Relaxed structures from a DFT study of the aqueous equilibrium [CoCl5(H2O)]²⁻ ⇌ [CoCl5(OH)]³⁻ + H⁺

They can include metastable forms and fragments. Learned potentials proposed many of the starting structures.

A dissolved species (5 Cl, 1 Co, 2 H and 1 O atoms, charge -2, singlet), relaxed in B3LYP-D4 in a continuum of water:
9
pbc="F F F"
Co -0.514 0.111 0.125
Cl -0.136 1.89 1.54
Cl -0.051 1.481 -1.695
Cl -0.746 -1.297 1.933
Cl -0.66 -1.721 -1.298
Cl -2.735 0.524 0.024
O 1.469 -0.262 0.155
H 1.546 -1.117 -0.308
H 1.828 0.391 -0.475

A dissolved species (5 Cl and 1 Co atoms, charge -2, singlet), relaxed in B3LYP-D4 in a continuum of water:
6
pbc="F F F"
Co 0.053 0.135 -0.108
Cl 1.126 1.363 1.472
Cl -0.853 -0.679 -2.024
Cl -0.597 -1.5 1.209
Cl 2.05 -0.763 -0.714
Cl -1.781 1.444 0.165

A dissolved species (5 Cl and 1 Co atoms, charge -2, quintet), relaxed in B3LYP-D4 in a continuum of water:
6
pbc="F F F"
Co 0.019 0.013 -0.01
Cl -1.244 2.105 0.115
Cl -1.681 -0.972 -1.17
Cl -0.151 -0.251 2.249
Cl 1.708 1.138 -1.008
Cl 1.348 -2.033 -0.176

A dissolved species (5 Cl, 1 Co, 2 H and 1 O atoms, charge -2, quintet), relaxed in B3LYP-D4 in a continuum of water:
9
pbc="F F F"
Co 0.37 0.216 0.52
Cl 1.449 0.841 -1.534
Cl -0.56 2.438 0.722
Cl 0.971 -2.146 0.058
Cl 2.224 0.638 1.853
Cl -1.118 -0.556 2.148
O -1.302 -0.29 -0.958
H -1.109 -1.241 -1.044
H -0.926 0.1 -1.767

A dissolved species (5 Cl and 1 Co atoms, charge -2, quintet), relaxed in B3LYP-D4 in a continuum of water:
6
pbc="F F F"
Co -0.001 0.029 0.01
Cl -1.756 0.259 1.422
Cl 1.451 -0.51 1.909
Cl -1.448 0.621 -1.875
Cl 1.434 1.668 -0.599
Cl 0.32 -2.067 -0.866

A dissolved species with 12 outer waters (5 Cl, 1 Co, 24 H and 12 O atoms, charge -2, quintet), relaxed in B3LYP-D4 in a continuum of water:
42
pbc="F F F"
Co -1.715 -1.911 -0.881
Cl -2.536 -2.044 1.181
Cl -2.508 -2.975 -2.663
Cl -3.221 -0.001 -1.29
Cl -0.198 -3.778 -0.36
Cl 0.116 -0.564 -1.347
O 0.43 0.771 1.606
H 0.105 0.214 2.362
H 0.31 0.223 0.807
O -1.315 4.043 -1.052
H -1.545 3.391 -0.347
H -2.13 4.114 -1.6
O -2.459 1.726 -3.882
H -1.535 1.965 -3.629
H -2.72 1.09 -3.183
O -1.956 2.099 0.822
H -2.328 1.415 0.227
H -1.121 1.704 1.158
O 3.39 -0.746 -0.859
H 2.473 -0.638 -1.169
H 3.37 -0.382 0.057
O 3.115 -2.625 2.416
H 3.15 -1.652 2.284
H 3.163 -2.987 1.5
O 0.447 -3.161 2.793
H 1.418 -2.994 2.691
H 0.129 -3.304 1.88
O 3.102 0.115 1.775
H 2.173 0.459 1.779
H 3.647 0.81 2.174
O -0.364 -0.739 3.721
H -0.109 -1.648 3.407
H 0.231 -0.558 4.463
O 3.039 -3.432 -0.254
H 2.07 -3.522 -0.355
H 3.225 -2.508 -0.547
O 0.018 2.385 -2.802
H -0.385 3.007 -2.144
H 0.091 1.54 -2.321
O -3.504 4.052 -2.806
H -3.221 3.208 -3.24
H -4.343 3.84 -2.371

A dissolved species with 12 outer waters (5 Cl, 1 Co, 24 H and 12 O atoms, charge -2, quintet), relaxed in B3LYP-D4 in a continuum of water:
42
pbc="F F F"
Co -1.754 -0.222 1.782
Cl -3.941 0.125 1.86
Cl -1.183 -1.226 -0.22
Cl -1.351 2.017 0.742
Cl -1.937 -2.443 2.815
Cl -0.353 0.361 3.4
O 1.914 -1.298 0.709
H 1.823 -1.856 1.519
H 1.018 -1.328 0.322
O -2.012 2.036 -2.432
H -1.248 1.484 -2.714
H -1.886 2.111 -1.466
O -0.361 4.02 3.072
H -0.738 3.388 2.425
H -0.699 3.719 3.929
O 1.408 -2.11 -3.595
H 0.868 -1.308 -3.397
H 0.849 -2.857 -3.334
O 1.278 -2.911 2.866
H 0.308 -2.771 2.892
H 1.593 -2.594 3.726
O 0.106 0.236 -2.806
H -0.242 -0.143 -1.975
H 0.96 0.669 -2.54
O 2.372 3.284 2.768
H 1.451 3.578 2.935
H 2.274 2.615 2.056
O 1.838 1.488 0.664
H 1.927 0.519 0.825
H 0.871 1.642 0.651
O 3.37 -1.44 -1.703
H 2.932 -1.51 -0.827
H 2.709 -1.789 -2.343
O -4.201 0.336 -2.566
H -3.427 0.949 -2.548
H -4.653 0.539 -3.398
O -3.496 -3.73 0.302
H -3.036 -3.374 1.09
H -3.147 -3.188 -0.422
O 2.529 1.221 -2.021
H 2.946 0.329 -1.961
H 2.319 1.435 -1.082

A dissolved species with 12 outer waters (5 Cl, 1 Co, 26 H and 13 O atoms, charge -2, singlet), relaxed in B3LYP-D4 in a continuum of water:
45
pbc="F F F"
Co -0.852 1.032 1.369
Cl 0.498 2.252 2.772
Cl -1.186 2.899 0.077
Cl -0.375 -0.839 2.657
Cl -2.17 -0.227 -0.101
Cl -2.676 1.516 2.656
O 0.696 0.642 0.238
H 1.003 -0.296 0.238
H 0.529 0.835 -0.724
O 3.708 0.221 -0.658
H 3.106 -0.553 -0.564
H 4.602 -0.148 -0.712
O 1.877 3.922 -0.469
H 2.422 3.42 0.182
H 0.962 3.616 -0.299
O -0.143 -1.684 -2.379
H -0.868 -1.526 -1.747
H 0.154 -0.765 -2.582
O 0.637 -3.59 1.355
H 0.491 -2.823 1.944
H -0.254 -3.694 0.942
O -4.783 -0.765 2.07
H -4.132 -0.038 2.201
H -4.784 -0.899 1.109
O 3.301 2.255 1.258
H 2.473 2.066 1.749
H 3.425 1.492 0.652
O -2.972 -2.714 2.935
H -3.699 -2.106 2.666
H -2.191 -2.122 2.962
O -2.003 -3.481 0.424
H -1.965 -2.552 0.123
H -2.421 -3.388 1.312
O 2.872 2.251 -2.467
H 3.238 1.541 -1.896
H 2.546 2.926 -1.825
O 1.803 -1.797 -0.409
H 1.174 -1.862 -1.167
H 1.514 -2.51 0.208
O 0.489 0.949 -2.446
H 1.287 1.499 -2.638
H -0.318 1.421 -2.734
O -2.218 1.573 -2.868
H -2.513 0.856 -3.45
H -2.285 1.198 -1.967

A dissolved species with 12 outer waters (5 Cl, 1 Co, 26 H and 13 O atoms, charge -2, singlet), relaxed in B3LYP-D4 in a continuum of water:
45
pbc="F F F"
Co -1.35 0.448 0.601
Cl -0.487 2 2.089
Cl -1.732 2.105 -0.969
Cl -0.846 -1.214 2.121
Cl -2.097 -1.095 -0.955
Cl -3.433 0.706 1.467
O 0.463 0.282 -0.11
H 0.842 -0.625 -0.277
H 0.558 0.75 -0.957
O 3.512 0.207 -0.687
H 3.044 -0.658 -0.646
H 4.458 0 -0.715
O 1.921 1.146 -2.829
H 2.588 0.84 -2.176
H 1.634 2.021 -2.478
O 4.214 3.499 2.584
H 3.586 3.11 1.929
H 4.288 4.43 2.329
O -5.064 -1.898 0.727
H -4.55 -1.072 0.874
H -4.913 -2.104 -0.209
O 2.468 2.382 0.761
H 1.621 2.103 1.166
H 2.831 1.576 0.329
O 0.609 -3.772 0.789
H 0.273 -3.026 1.326
H -0.213 -4.1 0.351
O -3.164 -3.472 2.034
H -3.913 -2.99 1.613
H -2.485 -2.775 2.145
O 1.769 -1.937 -0.848
H 1.323 -1.906 -1.725
H 1.391 -2.702 -0.347
O 1.148 3.473 -1.471
H 0.234 3.187 -1.273
H 1.658 3.198 -0.675
O -1.891 -4.273 -0.312
H -1.904 -3.364 -0.673
H -2.389 -4.162 0.533
O 0.342 -1.139 -3.118
H -0.45 -1.037 -2.552
H 0.812 -0.275 -3.05
O -2.412 4.405 1.197
H -2.453 3.906 0.36
H -1.837 3.82 1.728

A dissolved species (5 Cl, 1 Co, 1 H and 1 O atoms, charge -3, singlet), relaxed in B3LYP-D4 in a continuum of water:
8
pbc="F F F"
Co 0.148 -0.199 -0.015
Cl 0.953 1.977 0.317
Cl 2.346 -1.083 -0.026
Cl 0.284 0.112 -2.341
Cl -0.759 -2.325 -0.343
Cl 0.058 -0.513 2.314
O -1.613 0.543 -0.004
H -1.416 1.487 0.096

A dissolved species (5 Cl, 1 Co, 1 H and 1 O atoms, charge -3, quintet), relaxed in B3LYP-D4 in a continuum of water:
8
pbc="F F F"
Co -0.114 -0.174 -0.119
Cl 2.253 0.01 0.776
Cl 0.665 0.678 -2.282
Cl 0.281 -2.476 -1.02
Cl -0.79 -1.25 1.972
Cl -2.456 -0.173 -0.915
O -0.354 1.595 0.601
H 0.515 1.79 0.987

A dissolved species with 12 outer waters (5 Cl, 1 Co, 25 H and 13 O atoms, charge -3, quintet), relaxed in B3LYP-D4 in a continuum of water:
44
pbc="F F F"
Co -0.233 0.539 -1.111
Cl 2.072 0.625 -0.095
Cl 0.677 0.967 -3.352
Cl -0.034 -1.795 -1.399
Cl -1.16 0.036 1.355
Cl -2.553 0.354 -2.153
O -0.565 2.271 -0.711
H -1.482 2.503 -0.436
O 0.213 -2.832 4.482
H 0.774 -2.174 4.036
H -0.149 -3.369 3.74
O -4.603 -1.103 -0.214
H -4.009 -1.789 0.158
H -4.024 -0.654 -0.869
O 1.5 -0.848 2.713
H 0.61 -0.58 2.384
H 2.089 -0.342 2.124
O 1.594 -3.113 1.032
H 1.633 -2.374 1.68
H 1.177 -2.701 0.248
O -4.19 0.967 1.647
H -3.245 0.742 1.774
H -4.49 0.252 1.039
O 2.329 3.655 -2.81
H 1.76 2.869 -2.955
H 2.332 3.774 -1.832
O -3.352 2.79 -0.339
H -3.704 2.27 0.419
H -3.321 2.124 -1.058
O -0.613 -4.306 2.231
H -1.337 -3.831 1.768
H 0.196 -3.989 1.764
O -2.423 -2.721 0.706
H -1.96 -2.825 -0.145
H -2.051 -1.866 1.028
O 2.367 3.771 -0.014
H 2.278 2.794 0.063
H 3.267 3.958 0.294
O 3.53 -0.283 -2.766
H 2.68 -0.024 -3.181
H 3.318 -0.154 -1.819
O 4.745 2.256 -3.236
H 4.415 1.344 -3.089
H 3.943 2.811 -3.102

A dissolved species with 12 outer waters (5 Cl, 1 Co, 25 H and 13 O atoms, charge -3, quintet), relaxed in B3LYP-D4 in a continuum of water:
44
pbc="F F F"
Co -0.618 -0.126 -0.499
Cl 1.826 0.396 0.168
Cl -0.176 1.037 -2.618
Cl 0.068 -2.15 -1.579
Cl -0.861 -1.552 1.663
Cl -2.898 -0.425 -0.978
O -0.961 1.436 0.5
H -0.121 1.761 0.865
O -2.91 1.58 2.428
H -3.301 0.686 2.544
H -2.204 1.463 1.744
O -2.352 3.623 -0.461
H -3.166 3.609 0.091
H -1.839 2.836 -0.155
O 3.429 -2.242 0.782
H 2.952 -1.395 0.631
H 2.695 -2.898 0.851
O -4.573 3.333 1.227
H -4.025 2.678 1.738
H -4.705 4.077 1.833
O 3.226 -2.263 -2.108
H 2.25 -2.295 -2.021
H 3.524 -2.292 -1.175
O 2.736 -0.172 -5.985
H 3.635 -0.048 -6.322
H 2.811 -0.017 -5.01
O -2.749 2.918 -3.094
H -2.699 3.235 -2.159
H -2.032 2.254 -3.119
O 2.899 0.27 -3.276
H 3.107 -0.578 -2.822
H 1.999 0.499 -2.962
O 1.166 -3.869 0.881
H 0.587 -3.282 1.409
H 0.892 -3.626 -0.025
O 1.282 0.126 3.277
H 0.517 -0.437 3.032
H 1.595 0.408 2.392
O 3.419 -1.707 3.608
H 3.532 -1.951 2.666
H 2.665 -1.077 3.586
O -3.825 -1.076 2.62
H -2.941 -1.357 2.291
H -3.853 -1.386 3.538

A dissolved species with 12 outer waters (5 Cl, 1 Co, 25 H and 13 O atoms, charge -3, singlet), relaxed in B3LYP-D4 in a continuum of water:
44
pbc="F F F"
Co 0.326 1.215 1.522
Cl 2.461 0.243 1.576
Cl -1.8 2.142 1.442
Cl -0.425 -0.334 3.047
Cl 1.106 2.757 -0.024
Cl 0.867 2.695 3.276
O -0.106 0.023 0.095
H 0.52 0.237 -0.612
O 2.801 -0.414 -1.586
H 2.74 -0.137 -0.65
H 2.431 -1.331 -1.596
O 2.659 0.557 4.815
H 2.026 1.258 4.55
H 2.795 0.102 3.965
O 0.178 -2.508 0.67
H 0.112 -1.51 0.5
H 0.52 -2.56 1.576
O 3.893 3.041 2.329
H 3.779 2.173 1.897
H 2.986 3.192 2.668
O -3.108 1.604 -1.429
H -2.772 1.846 -0.54
H -2.922 0.636 -1.473
O -2.091 -0.933 -1.373
H -2.437 -1.664 -0.82
H -1.382 -0.522 -0.792
O 1.041 0.513 -3.561
H 1.649 0.317 -2.811
H 0.403 1.184 -3.22
O -0.699 2.454 -2.585
H -0.194 2.606 -1.756
H -1.582 2.151 -2.269
O -2.607 -2.836 0.674
H -1.626 -2.79 0.762
H -2.943 -2.057 1.172
O 1.578 -2.902 -1.684
H 1.141 -2.877 -0.801
H 0.868 -2.614 -2.308
O -3.633 -0.505 1.852
H -4.296 -0.181 1.223
H -2.931 0.18 1.837
O -0.384 -1.851 -3.357
H -1.054 -1.59 -2.68
H 0.109 -1.01 -3.522

A dissolved species with 12 outer waters (5 Cl, 1 Co, 25 H and 13 O atoms, charge -3, singlet), relaxed in B3LYP-D4 in a continuum of water:
44
pbc="F F F"
Co 0.59 0.043 1.133
Cl 2.609 -1.002 0.702
Cl -1.456 1.105 1.553
Cl -0.109 -1.772 2.362
Cl 1.245 1.842 -0.19
Cl 1.529 1.013 3.082
O -0.145 -0.783 -0.397
H 0.186 -0.286 -1.16
O -3.046 1.365 -1.251
H -2.62 1.577 -0.397
H -3.058 0.375 -1.223
O -2.641 -1.31 -0.96
H -3.009 -1.687 -0.131
H -1.695 -1.069 -0.696
O -0.196 3.8 2.701
H -0.712 3.117 2.225
H 0.562 3.275 3.014
O 0.146 -0.608 -3.895
H 0.943 -0.876 -3.383
H -0.168 0.227 -3.474
O -3.179 -2.183 1.651
H -3.288 -3.14 1.757
H -2.241 -2.013 1.895
O -1.634 -2.647 -3.185
H -2.119 -2.25 -2.426
H -1.037 -1.92 -3.485
O -1.193 0.809 4.776
H -1.647 0.805 3.914
H -0.257 0.815 4.491
O 2.329 -1.695 -2.454
H 1.727 -2.407 -2.132
H 2.543 -1.23 -1.621
O 3.401 3.222 1.749
H 2.83 3.111 0.964
H 2.946 2.642 2.393
O -0.734 1.765 -2.734
H -0.103 1.885 -1.995
H -1.599 1.629 -2.276
O 0.388 -3.266 -1.211
H 0.232 -2.379 -0.772
H -0.298 -3.278 -1.911
O 5.056 1.065 0.931
H 4.316 0.429 0.847
H 4.607 1.888 1.22
